Relaxed surfaces of Ge34Sb5 (P-1)

Miller indices refer to the conventional cell with roughly a = 6.9 Å, b = 8.0 Å, c = 35.4 Å, alpha = 90.0°, beta = 88.4°, gamma = 73.3°. A slab's termination, or an adsorbate's site, needn't be the most stable one. Unless it was free, the lattice is the bulk crystal's, which may come from another functional.

A (001) slab (68 Ge and 10 Sb atoms), relaxed in r2SCAN+rVV10:
78
Lattice="6.9472 0 0 2.31 7.664 0 0 0 47.3162" pbc="T T F"
Ge 2.162 6.112 6.911
Sb 4.602 4.845 7.202
Sb 3.395 0.928 7.318
Ge 0.814 0.633 7.742
Ge 4.361 2.828 8.893
Ge 5.754 6.475 8.916
Ge 8.118 5.883 9.201
Ge 6.692 2.129 9.323
Ge 7.957 3.846 10.568
Sb 6.619 0.02 11.008
Ge 4.528 6.913 10.999
Ge 3.309 3.167 11.065
Sb 3.708 0.923 12.396
Ge 4.535 4.873 12.352
Ge 6.892 4.283 12.758
Sb 6.68 1.827 13.881
Ge 8.052 6.206 13.884
Ge 3.332 5.273 14.464
Ge 2.253 1.404 14.563
Ge 3.386 3.198 15.789
Ge 4.572 6.946 15.782
Ge 6.919 6.3 16.109
Ge 5.7 2.497 16.246
Ge 5.698 0.368 17.474
Ge 6.891 4.249 17.469
Ge 2.234 3.522 17.921
Ge 3.386 7.346 17.896
Ge 2.239 1.419 19.181
Ge 3.394 5.267 19.191
Ge 4.554 0.727 19.612
Ge 5.713 4.578 19.6
Ge 5.714 2.48 20.876
Ge 6.866 6.306 20.898
Ge 1.079 1.78 21.311
Ge 2.233 5.612 21.32
Ge 2.237 3.52 22.593
Ge 3.392 7.355 22.594
Ge 4.555 2.829 23.012
Ge 5.703 6.657 23.025
Ge 4.557 0.738 24.291
Ge 5.706 4.566 24.304
Ge 6.869 0.041 24.723
Ge 8.023 3.875 24.724
Ge 1.08 1.783 25.996
Ge 2.235 5.615 26.005
Ge 3.395 1.089 26.419
Ge 4.546 4.916 26.441
Ge 4.548 2.817 27.717
Ge 5.707 6.668 27.704
Ge 6.866 2.128 28.125
Ge 8.022 5.977 28.135
Ge 6.874 0.049 29.421
Ge 8.026 3.873 29.395
Ge 3.37 3.146 29.848
Ge 4.563 7.028 29.842
Ge 4.561 4.898 31.07
Ge 3.341 1.095 31.207
Ge 5.688 0.449 31.535
Ge 6.874 4.197 31.528
Ge 8.007 5.991 32.753
Ge 6.929 2.122 32.852
Ge 2.208 1.189 33.432
Sb 3.58 5.568 33.435
Ge 3.368 3.112 34.558
Sb 6.553 6.472 34.92
Ge 5.726 2.522 34.964
Ge 5.732 0.483 36.317
Ge 6.951 4.228 36.251
Sb 3.641 7.375 36.308
Ge 2.304 3.549 36.748
Ge 3.568 5.267 37.994
Ge 2.143 1.512 38.115
Ge 4.506 0.921 38.401
Ge 5.9 4.567 38.423
Ge 2.499 6.762 39.574
Sb 6.866 6.467 39.998
Sb 5.658 2.55 40.114
Ge 1.152 1.284 40.405
